Relaxed structures from a DFT study of Cl2 adsorbed on bare β-Ga2O3(010)

They can include metastable forms and reference structures, such as a clean host or a free molecule. Learned potentials proposed many of the starting structures, and made any amorphous part.

A slab (Cl2Ga48O72), relaxed in r2SCAN+rVV10 with the first 40 atoms held:
122
Lattice="11.595 0 0 -2.9132 11.8541 0 0 0 25" pbc="T T F"
O 1.456 0.069 5.014
O 7.253 0.069 5.014
O 1.499 3.641 5.036
O 7.296 3.641 5.036
O 4.134 3.983 5
O 9.931 3.983 5
O -1.263 7.878 5.001
O 4.535 7.878 5.001
O 1.372 8.219 5.035
O 7.17 8.219 5.035
O 1.415 11.791 5.014
O 7.213 11.791 5.014
Ga 1.415 1.8 5.404
Ga 7.213 1.8 5.404
Ga -0.049 4.481 5.366
Ga 5.748 4.481 5.366
Ga 2.92 7.38 5.366
Ga 8.718 7.38 5.366
Ga 1.456 10.06 5.404
Ga 7.253 10.06 5.404
Ga 4.34 0.983 6.488
Ga 10.137 0.983 6.488
Ga 3.006 4.064 6.47
Ga 8.803 4.064 6.47
Ga -0.135 7.796 6.471
Ga 5.663 7.796 6.471
Ga -1.469 10.877 6.488
Ga 4.329 10.877 6.488
O 0.099 5.854 6.574
O 5.896 5.854 6.574
O 2.772 6.006 6.574
O 8.57 6.006 6.574
O 0.068 2.008 6.723
O 5.866 2.008 6.723
O 2.818 2.07 6.684
O 8.616 2.07 6.684
O 0.053 9.79 6.684
O 5.85 9.79 6.684
O 2.803 9.852 6.723
O 8.6 9.852 6.723
O 4.295 0.03 8.143
O 7.3 0.007 8.065
O 1.56 3.879 8.121
O 7.336 3.877 8.136
O 4.179 4.092 8.05
O 9.973 4.059 8.056
O -1.318 7.798 8.052
O 4.49 7.799 8.072
O 1.303 7.993 8.116
O 7.114 7.986 8.126
O -1.423 11.842 8.089
O 7.179 11.849 8.088
Ga 7.113 1.911 8.25
Ga -0.002 4.903 8.188
Ga 5.794 4.942 8.206
Ga 8.665 6.937 8.188
Ga 2.863 6.959 8.185
Ga 1.531 9.979 8.225
Ga 7.339 9.954 8.242
Ga 1.34 1.898 8.252
Ga 2.986 4.04 9.538
Ga -0.128 7.809 9.531
Ga 10.129 0.996 9.609
Ga 8.789 3.99 9.553
Ga 5.694 7.853 9.551
Ga -1.467 10.851 9.607
Ga 4.321 10.878 9.566
Ga 4.309 0.999 9.739
O 0.154 1.836 9.744
O 2.767 2.046 9.66
O 8.572 2.018 9.655
O 0.038 5.915 9.696
O 8.636 5.91 9.681
O 2.855 5.979 9.707
O 5.826 5.962 9.727
O 0.093 9.803 9.671
O 5.871 9.798 9.673
O 2.72 9.972 9.736
O 8.521 9.983 9.74
O 5.968 1.776 9.754
O 4.247 3.98 10.987
O -1.379 7.907 11.048
O 7.331 3.843 11.06
O 1.512 3.884 11.077
O 10.057 3.915 11.072
O 1.367 7.986 11.098
O 7.197 7.974 11.097
O 10.003 0.029 11.224
O 4.406 8.07 11.207
Ga 1.435 9.983 11.229
O -1.345 11.777 11.22
Ga 1.359 1.884 11.343
Ga -0.009 4.931 11.303
Ga 5.801 4.883 11.29
Ga 2.898 6.905 11.324
Ga 8.714 6.859 11.28
O 4.369 11.633 11.271
O 4.256 0.032 11.361
Ga 7.05 1.815 11.37
Ga 7.426 9.966 11.364
Ga 4.409 10.009 12.129
Ga 10.153 1.41 12.429
Ga 2.958 4.102 12.354
Ga 8.695 4.093 12.377
Ga 5.893 7.636 12.444
Ga -0.048 7.701 12.37
Ga -1.458 10.469 12.48
O 2.822 2.285 12.632
O 5.86 2.135 12.685
O 8.594 2.247 12.73
O 0.066 9.547 12.715
O 0.17 1.921 12.779
O 2.891 5.837 12.77
O 8.652 5.832 12.763
O 5.795 5.917 12.775
O -0.006 5.982 12.777
O 5.951 9.459 12.849
O 2.742 9.614 12.765
O 8.547 9.89 12.828
Ga 4.343 1.252 12.876
Cl 2.302 10.828 14.026
Cl 4.014 0.895 15.114

A slab (Cl2Ga48O72), relaxed in r2SCAN+rVV10 with the first 40 atoms held:
122
Lattice="11.595 0 0 -2.9132 11.8541 0 0 0 25" pbc="T T F"
O 1.456 0.069 5.014
O 7.253 0.069 5.014
O 1.499 3.641 5.036
O 7.296 3.641 5.036
O 4.134 3.983 5
O 9.931 3.983 5
O -1.263 7.878 5.001
O 4.535 7.878 5.001
O 1.372 8.219 5.035
O 7.17 8.219 5.035
O 1.415 11.791 5.014
O 7.213 11.791 5.014
Ga 1.415 1.8 5.404
Ga 7.213 1.8 5.404
Ga -0.049 4.481 5.366
Ga 5.748 4.481 5.366
Ga 2.92 7.38 5.366
Ga 8.718 7.38 5.366
Ga 1.456 10.06 5.404
Ga 7.253 10.06 5.404
Ga 4.34 0.983 6.488
Ga 10.137 0.983 6.488
Ga 3.006 4.064 6.47
Ga 8.803 4.064 6.47
Ga -0.135 7.796 6.471
Ga 5.663 7.796 6.471
Ga -1.469 10.877 6.488
Ga 4.329 10.877 6.488
O 0.099 5.854 6.574
O 5.896 5.854 6.574
O 2.772 6.006 6.574
O 8.57 6.006 6.574
O 0.068 2.008 6.723
O 5.866 2.008 6.723
O 2.818 2.07 6.684
O 8.616 2.07 6.684
O 0.053 9.79 6.684
O 5.85 9.79 6.684
O 2.803 9.852 6.723
O 8.6 9.852 6.723
O 9.978 4.065 8.043
O -1.326 7.784 8.043
O 4.298 0.024 8.129
O 7.283 0.026 8.053
O 1.568 3.879 8.113
O 4.188 4.098 8.054
O 4.49 7.786 8.063
O 1.299 7.986 8.108
O 7.126 7.989 8.14
O -1.421 11.831 8.114
O 7.18 11.846 8.089
O 7.327 3.876 8.158
Ga 0.007 4.898 8.18
Ga 5.796 4.958 8.212
Ga 8.662 6.92 8.196
Ga 2.86 6.955 8.183
Ga 1.521 9.97 8.216
Ga 1.338 1.887 8.251
Ga 7.113 1.919 8.274
Ga 7.347 9.959 8.265
Ga 2.989 4.043 9.533
Ga 8.809 3.962 9.54
Ga -0.137 7.801 9.514
Ga 5.694 7.882 9.538
Ga 4.304 10.89 9.541
Ga 10.125 0.978 9.617
O 8.595 2.029 9.625
O 2.773 2.066 9.648
O 5.832 9.8 9.627
Ga 4.297 1.007 9.695
O 0.138 1.855 9.736
O 0.038 5.907 9.685
O 8.61 5.875 9.684
O 2.879 5.983 9.712
O 5.834 5.989 9.733
O 0.086 9.799 9.652
O 2.715 9.965 9.731
Ga -1.456 10.879 9.68
O 5.964 1.76 9.801
O 8.53 10.009 9.77
O 4.249 3.987 11.003
O -1.369 7.866 11.012
O 7.24 3.776 11.141
O 1.49 3.912 11.065
O 10.024 3.92 11.082
O 1.392 7.98 11.075
O 7.267 8.007 11.128
O 10.016 0.007 11.244
O 4.451 8.093 11.213
Ga 1.4 9.958 11.193
O 4.238 0.001 11.297
Ga 1.292 1.927 11.344
Ga 5.787 4.926 11.29
Ga -0.039 4.952 11.306
Ga 8.736 6.831 11.279
Ga 2.921 6.934 11.316
O 4.374 11.639 11.254
O -1.343 11.848 11.26
Ga 6.932 1.778 11.49
Ga 7.625 9.975 11.479
Ga 4.525 9.997 12.044
Ga 2.933 4.162 12.336
Ga -0.057 7.734 12.349
Ga 10.104 1.399 12.434
Ga 8.654 4.069 12.376
Ga 5.964 7.657 12.454
O 2.773 2.365 12.637
O 0.128 9.552 12.645
O 8.53 2.218 12.748
O 2.833 9.632 12.743
Ga 4.147 1.17 12.769
O 0.094 2.002 12.773
O 8.624 5.809 12.764
O 2.894 5.885 12.774
O 5.781 5.946 12.784
O -0.02 6.012 12.771
Ga -1.279 10.759 12.777
O 5.76 1.872 12.885
O 6.035 9.479 12.862
O 8.744 9.968 12.906
Cl 2.749 10.49 14.206
Cl 2.712 0.107 14.392

A slab (Cl2Ga48O72), relaxed in r2SCAN+rVV10 with the first 40 atoms held:
122
Lattice="11.595 0 0 -2.9132 11.8541 0 0 0 25" pbc="T T F"
O 1.456 0.069 5.014
O 7.253 0.069 5.014
O 1.499 3.641 5.036
O 7.296 3.641 5.036
O 4.134 3.983 5
O 9.931 3.983 5
O -1.263 7.878 5.001
O 4.535 7.878 5.001
O 1.372 8.219 5.035
O 7.17 8.219 5.035
O 1.415 11.791 5.014
O 7.213 11.791 5.014
Ga 1.415 1.8 5.404
Ga 7.213 1.8 5.404
Ga -0.049 4.481 5.366
Ga 5.748 4.481 5.366
Ga 2.92 7.38 5.366
Ga 8.718 7.38 5.366
Ga 1.456 10.06 5.404
Ga 7.253 10.06 5.404
Ga 4.34 0.983 6.488
Ga 10.137 0.983 6.488
Ga 3.006 4.064 6.47
Ga 8.803 4.064 6.47
Ga -0.135 7.796 6.471
Ga 5.663 7.796 6.471
Ga -1.469 10.877 6.488
Ga 4.329 10.877 6.488
O 0.099 5.854 6.574
O 5.896 5.854 6.574
O 2.772 6.006 6.574
O 8.57 6.006 6.574
O 0.068 2.008 6.723
O 5.866 2.008 6.723
O 2.818 2.07 6.684
O 8.616 2.07 6.684
O 0.053 9.79 6.684
O 5.85 9.79 6.684
O 2.803 9.852 6.723
O 8.6 9.852 6.723
O 4.288 0.013 8.091
O 7.291 0.003 8.089
O 10.086 0.008 8.088
O 1.566 3.876 8.128
O 7.362 3.873 8.13
O 4.189 4.071 8.056
O 9.985 4.063 8.063
O -1.312 7.783 8.053
O 4.484 7.79 8.06
O 1.313 7.984 8.126
O 7.109 7.976 8.123
O -1.426 11.848 8.105
Ga 1.325 1.9 8.24
Ga 7.125 1.907 8.242
Ga 0.009 4.914 8.192
Ga 5.81 4.918 8.191
Ga 2.865 6.942 8.194
Ga 8.665 6.935 8.198
Ga 1.541 9.957 8.25
Ga 7.337 9.95 8.239
Ga 3.01 4.04 9.543
Ga -0.128 7.833 9.546
Ga 4.322 1.015 9.605
Ga 10.126 1.004 9.602
Ga 8.809 4.018 9.559
Ga 5.668 7.837 9.554
Ga -1.454 10.835 9.633
Ga 4.343 10.848 9.603
O 0.137 1.885 9.741
O 5.941 1.866 9.735
O 2.766 2.067 9.676
O 8.572 2.052 9.683
O 0.045 5.921 9.7
O 2.829 5.939 9.712
O 5.83 5.925 9.702
O 8.63 5.917 9.708
O 0.103 9.811 9.662
O 5.897 9.81 9.663
O 2.717 10.017 9.747
O 8.516 10 9.723
O -1.392 7.9 11.025
O 1.49 3.869 11.142
O 4.261 3.935 11.065
O 7.311 3.859 11.12
O 10.078 3.905 11.11
O 4.399 7.943 11.074
O 1.346 8.012 11.116
O 7.136 7.98 11.086
O 4.22 0.101 11.231
O 10.056 0.086 11.236
O -1.373 11.816 11.219
O 4.458 11.787 11.223
Ga 1.367 1.886 11.282
Ga 7.116 1.868 11.318
Ga -0.017 4.99 11.319
Ga 5.791 4.956 11.303
Ga 2.864 6.934 11.313
Ga 8.672 6.921 11.303
Ga 1.516 10.006 11.342
Ga 7.376 9.969 11.319
Ga 4.39 1.465 12.441
Ga 10.168 1.479 12.408
Ga 8.705 4.15 12.402
Ga 2.922 4.159 12.386
Ga 5.749 7.728 12.389
Ga -0.093 7.783 12.383
Ga 4.292 10.4 12.42
Ga -1.521 10.594 12.601
O 0.009 9.618 12.717
O 8.529 9.788 12.724
O 0.237 1.874 12.829
O 6.007 1.956 12.8
O 2.847 2.323 12.755
O 8.646 2.315 12.799
O 2.868 5.883 12.784
O 8.658 5.879 12.78
O -0.014 6.047 12.783
O 5.79 5.996 12.78
O 5.842 9.565 12.757
O 2.671 9.934 12.795
Cl 1.119 0.415 14.383
Cl -1.021 10.939 15.808

A slab (Cl2Ga48O72), relaxed in r2SCAN+rVV10 with the first 40 atoms held:
122
Lattice="11.595 0 0 -2.9132 11.8541 0 0 0 25" pbc="T T F"
O 1.456 0.069 5.014
O 7.253 0.069 5.014
O 1.499 3.641 5.036
O 7.296 3.641 5.036
O 4.134 3.983 5
O 9.931 3.983 5
O -1.263 7.878 5.001
O 4.535 7.878 5.001
O 1.372 8.219 5.035
O 7.17 8.219 5.035
O 1.415 11.791 5.014
O 7.213 11.791 5.014
Ga 1.415 1.8 5.404
Ga 7.213 1.8 5.404
Ga -0.049 4.481 5.366
Ga 5.748 4.481 5.366
Ga 2.92 7.38 5.366
Ga 8.718 7.38 5.366
Ga 1.456 10.06 5.404
Ga 7.253 10.06 5.404
Ga 4.34 0.983 6.488
Ga 10.137 0.983 6.488
Ga 3.006 4.064 6.47
Ga 8.803 4.064 6.47
Ga -0.135 7.796 6.471
Ga 5.663 7.796 6.471
Ga -1.469 10.877 6.488
Ga 4.329 10.877 6.488
O 0.099 5.854 6.574
O 5.896 5.854 6.574
O 2.772 6.006 6.574
O 8.57 6.006 6.574
O 0.068 2.008 6.723
O 5.866 2.008 6.723
O 2.818 2.07 6.684
O 8.616 2.07 6.684
O 0.053 9.79 6.684
O 5.85 9.79 6.684
O 2.803 9.852 6.723
O 8.6 9.852 6.723
O 9.978 4.065 8.043
O -1.326 7.784 8.043
O 4.298 0.024 8.128
O 7.283 0.026 8.053
O 1.568 3.879 8.113
O 4.188 4.097 8.054
O 4.489 7.786 8.063
O 1.299 7.985 8.108
O 7.126 7.989 8.14
O -1.421 11.832 8.114
O 7.18 11.846 8.089
O 7.326 3.876 8.158
Ga 0.006 4.897 8.18
Ga 5.796 4.958 8.212
Ga 8.662 6.92 8.196
Ga 2.86 6.955 8.183
Ga 1.52 9.97 8.216
Ga 1.338 1.887 8.251
Ga 7.113 1.918 8.274
Ga 7.347 9.959 8.265
Ga 2.989 4.043 9.532
Ga 8.809 3.962 9.54
Ga -0.136 7.8 9.514
Ga 5.693 7.882 9.538
Ga 4.303 10.888 9.541
Ga 10.125 0.978 9.617
O 8.594 2.028 9.626
O 2.773 2.066 9.648
O 5.833 9.8 9.626
Ga 4.297 1.006 9.695
O 0.138 1.855 9.736
O 0.038 5.906 9.685
O 8.609 5.874 9.684
O 2.88 5.983 9.712
O 5.834 5.989 9.732
O 0.086 9.798 9.652
O 2.714 9.965 9.732
Ga -1.456 10.878 9.679
O 5.964 1.759 9.801
O 8.53 10.009 9.769
O 4.25 3.986 11.002
O -1.369 7.866 11.012
O 7.24 3.776 11.14
O 1.491 3.912 11.064
O 10.025 3.92 11.082
O 1.39 7.979 11.073
O 7.267 8.007 11.129
O 10.016 0.007 11.244
O 4.452 8.092 11.211
Ga 1.399 9.957 11.194
O 4.237 0.001 11.297
Ga 1.292 1.926 11.344
Ga 5.787 4.926 11.29
Ga -0.039 4.951 11.305
Ga 8.736 6.83 11.278
Ga 2.921 6.935 11.315
O 4.374 11.637 11.255
O -1.343 11.848 11.259
Ga 6.933 1.777 11.489
Ga 7.625 9.974 11.479
Ga 4.524 9.998 12.047
Ga 2.934 4.161 12.336
Ga -0.057 7.733 12.348
Ga 10.104 1.398 12.434
Ga 8.654 4.069 12.376
Ga 5.963 7.657 12.454
O 2.775 2.365 12.636
O 0.126 9.55 12.643
O 8.531 2.218 12.747
O 2.832 9.625 12.742
Ga 4.147 1.169 12.769
O 0.094 2.002 12.772
O 8.624 5.808 12.764
O 2.894 5.885 12.773
O 5.782 5.945 12.784
O -0.019 6.011 12.771
Ga -1.28 10.758 12.777
O 5.763 1.866 12.886
O 6.035 9.478 12.863
O 8.743 9.969 12.906
Cl 2.746 10.457 14.22
Cl 2.715 0.104 14.39

A slab (Cl2Ga48O72), relaxed in r2SCAN+rVV10 with the first 40 atoms held:
122
Lattice="11.595 0 0 -2.9132 11.8541 0 0 0 25" pbc="T T F"
O 1.456 0.069 5.014
O 7.253 0.069 5.014
O 1.499 3.641 5.036
O 7.296 3.641 5.036
O 4.134 3.983 5
O 9.931 3.983 5
O -1.263 7.878 5.001
O 4.535 7.878 5.001
O 1.372 8.219 5.035
O 7.17 8.219 5.035
O 1.415 11.791 5.014
O 7.213 11.791 5.014
Ga 1.415 1.8 5.404
Ga 7.213 1.8 5.404
Ga -0.049 4.481 5.366
Ga 5.748 4.481 5.366
Ga 2.92 7.38 5.366
Ga 8.718 7.38 5.366
Ga 1.456 10.06 5.404
Ga 7.253 10.06 5.404
Ga 4.34 0.983 6.488
Ga 10.137 0.983 6.488
Ga 3.006 4.064 6.47
Ga 8.803 4.064 6.47
Ga -0.135 7.796 6.471
Ga 5.663 7.796 6.471
Ga -1.469 10.877 6.488
Ga 4.329 10.877 6.488
O 0.099 5.854 6.574
O 5.896 5.854 6.574
O 2.772 6.006 6.574
O 8.57 6.006 6.574
O 0.068 2.008 6.723
O 5.866 2.008 6.723
O 2.818 2.07 6.684
O 8.616 2.07 6.684
O 0.053 9.79 6.684
O 5.85 9.79 6.684
O 2.803 9.852 6.723
O 8.6 9.852 6.723
O 1.494 0.003 8.089
O 4.288 0.008 8.088
O 10.085 0.013 8.091
O 1.564 3.873 8.13
O 7.363 3.876 8.127
O 4.187 4.063 8.063
O 9.986 4.071 8.056
O -1.313 7.79 8.06
O 4.485 7.783 8.053
O 1.312 7.976 8.123
O 7.11 7.984 8.126
O 4.372 11.848 8.105
Ga 1.328 1.907 8.241
Ga 7.122 1.9 8.239
Ga 0.012 4.918 8.191
Ga 5.806 4.914 8.191
Ga 2.867 6.935 8.198
Ga 8.663 6.943 8.194
Ga 1.54 9.95 8.238
Ga 7.338 9.957 8.25
Ga 8.806 4.041 9.543
Ga 5.669 7.833 9.546
Ga 4.329 1.004 9.601
Ga 10.12 1.016 9.605
Ga 3.011 4.018 9.559
Ga -0.129 7.836 9.554
Ga -1.454 10.848 9.603
Ga 4.343 10.835 9.633
O 0.144 1.866 9.735
O 5.935 1.885 9.74
O 2.775 2.051 9.683
O 8.564 2.067 9.676
O 0.033 5.925 9.701
O 2.833 5.917 9.708
O 5.842 5.921 9.699
O 8.627 5.94 9.712
O 0.1 9.81 9.663
O 5.901 9.811 9.662
O 2.718 9.999 9.723
O 8.514 10.017 9.746
O 4.406 7.9 11.024
O 1.515 3.859 11.119
O 4.281 3.904 11.11
O 7.289 3.87 11.141
O 10.059 3.935 11.065
O -1.398 7.943 11.074
O 1.338 7.98 11.086
O 7.143 8.012 11.116
O 4.26 0.086 11.236
O 10.017 0.101 11.23
O -1.339 11.787 11.223
O 4.424 11.816 11.219
Ga 1.319 1.868 11.318
Ga 7.167 1.886 11.281
Ga -0.006 4.956 11.303
Ga 5.781 4.99 11.319
Ga 2.875 6.922 11.303
Ga 8.661 6.934 11.313
Ga 1.578 9.969 11.318
Ga 7.313 10.006 11.342
Ga 4.372 1.482 12.405
Ga 10.188 1.464 12.441
Ga 2.908 4.151 12.402
Ga 8.721 4.16 12.385
Ga -0.048 7.727 12.39
Ga 5.704 7.783 12.383
Ga -1.505 10.4 12.42
Ga 4.276 10.595 12.602
O 5.807 9.619 12.716
O 2.732 9.787 12.723
O 6.036 1.877 12.828
O 0.21 1.956 12.8
O 2.849 2.315 12.798
O 8.645 2.323 12.753
O 2.862 5.879 12.78
O 8.666 5.883 12.784
O -0.007 5.996 12.779
O 5.784 6.047 12.783
O 0.045 9.565 12.758
O 8.469 9.934 12.794
Cl 6.92 0.421 14.382
Cl 4.78 10.951 15.813

A slab (Cl2Ga48O72), relaxed in r2SCAN+rVV10 with the first 40 atoms held:
122
Lattice="11.595 0 0 -2.9132 11.8541 0 0 0 25" pbc="T T F"
O 1.456 0.069 5.014
O 7.253 0.069 5.014
O 1.499 3.641 5.036
O 7.296 3.641 5.036
O 4.134 3.983 5
O 9.931 3.983 5
O -1.263 7.878 5.001
O 4.535 7.878 5.001
O 1.372 8.219 5.035
O 7.17 8.219 5.035
O 1.415 11.791 5.014
O 7.213 11.791 5.014
Ga 1.415 1.8 5.404
Ga 7.213 1.8 5.404
Ga -0.049 4.481 5.366
Ga 5.748 4.481 5.366
Ga 2.92 7.38 5.366
Ga 8.718 7.38 5.366
Ga 1.456 10.06 5.404
Ga 7.253 10.06 5.404
Ga 4.34 0.983 6.488
Ga 10.137 0.983 6.488
Ga 3.006 4.064 6.47
Ga 8.803 4.064 6.47
Ga -0.135 7.796 6.471
Ga 5.663 7.796 6.471
Ga -1.469 10.877 6.488
Ga 4.329 10.877 6.488
O 0.099 5.854 6.574
O 5.896 5.854 6.574
O 2.772 6.006 6.574
O 8.57 6.006 6.574
O 0.068 2.008 6.723
O 5.866 2.008 6.723
O 2.818 2.07 6.684
O 8.616 2.07 6.684
O 0.053 9.79 6.684
O 5.85 9.79 6.684
O 2.803 9.852 6.723
O 8.6 9.852 6.723
O 4.195 4.077 8.046
O 9.982 4.074 8.041
O -1.336 7.792 8.047
O 4.461 7.808 8.033
O 4.293 0.025 8.118
O 10.095 0.003 8.1
O 1.574 3.88 8.099
O 7.343 3.869 8.142
O 1.29 7.992 8.106
O 7.105 7.993 8.148
O -1.431 11.825 8.123
O 4.385 11.85 8.089
Ga 1.348 1.889 8.236
Ga 0.014 4.904 8.183
Ga 5.806 4.926 8.2
Ga 8.654 6.926 8.2
Ga 2.837 6.957 8.176
Ga 1.526 9.974 8.241
Ga 7.363 9.961 8.226
Ga 7.114 1.9 8.269
Ga 3.003 4.044 9.528
Ga 8.81 3.991 9.533
Ga -0.146 7.826 9.528
Ga 5.617 7.837 9.508
Ga 10.131 1.041 9.606
O 8.58 2.053 9.634
Ga 4.327 10.869 9.608
Ga 4.3 1.001 9.679
O 0.147 1.893 9.711
O 2.768 2.064 9.654
O 0.031 5.923 9.682
O 8.59 5.897 9.697
O 2.858 5.962 9.683
O 5.869 5.962 9.704
O 0.096 9.794 9.666
O 5.897 9.801 9.679
O 2.733 9.981 9.729
Ga -1.443 10.846 9.679
O 5.943 1.806 9.78
O 8.526 9.994 9.76
O 1.528 3.93 11.044
O 10.035 3.939 11.043
O 4.277 3.998 11.009
O -1.402 7.868 11.032
O 4.446 7.946 11.07
O 1.37 7.967 11.08
O 10.065 0.049 11.219
O 7.261 3.801 11.174
O 7.276 8.055 11.234
Ga 7.257 10.003 11.199
O 4.461 11.776 11.239
O 4.18 0.007 11.268
Ga 1.315 1.962 11.298
Ga -0.023 4.942 11.289
Ga 5.802 4.967 11.306
Ga 8.706 6.83 11.31
Ga 2.901 6.914 11.295
Ga 1.554 9.934 11.316
O -1.412 11.846 11.262
Ga 6.986 1.844 11.436
Ga 2.953 4.162 12.338
Ga -0.065 7.694 12.341
Ga 8.719 4.061 12.388
Ga 5.795 7.732 12.378
Ga 4.302 10.404 12.434
Ga 10.169 1.348 12.529
O 2.816 2.355 12.628
Ga 4.225 1.201 12.707
O 0.131 2.101 12.712
O 0.028 9.502 12.66
O 5.902 9.602 12.724
O 8.607 2.227 12.773
O 8.666 5.796 12.789
O 2.903 5.882 12.772
O -0.004 5.977 12.77
O 5.821 6.013 12.784
O 2.711 9.834 12.784
Ga -1.134 10.868 12.771
O 5.867 1.793 12.893
O 8.651 10.277 13.075
Cl 7.864 11.241 14.215
Cl 2.916 0.062 14.406
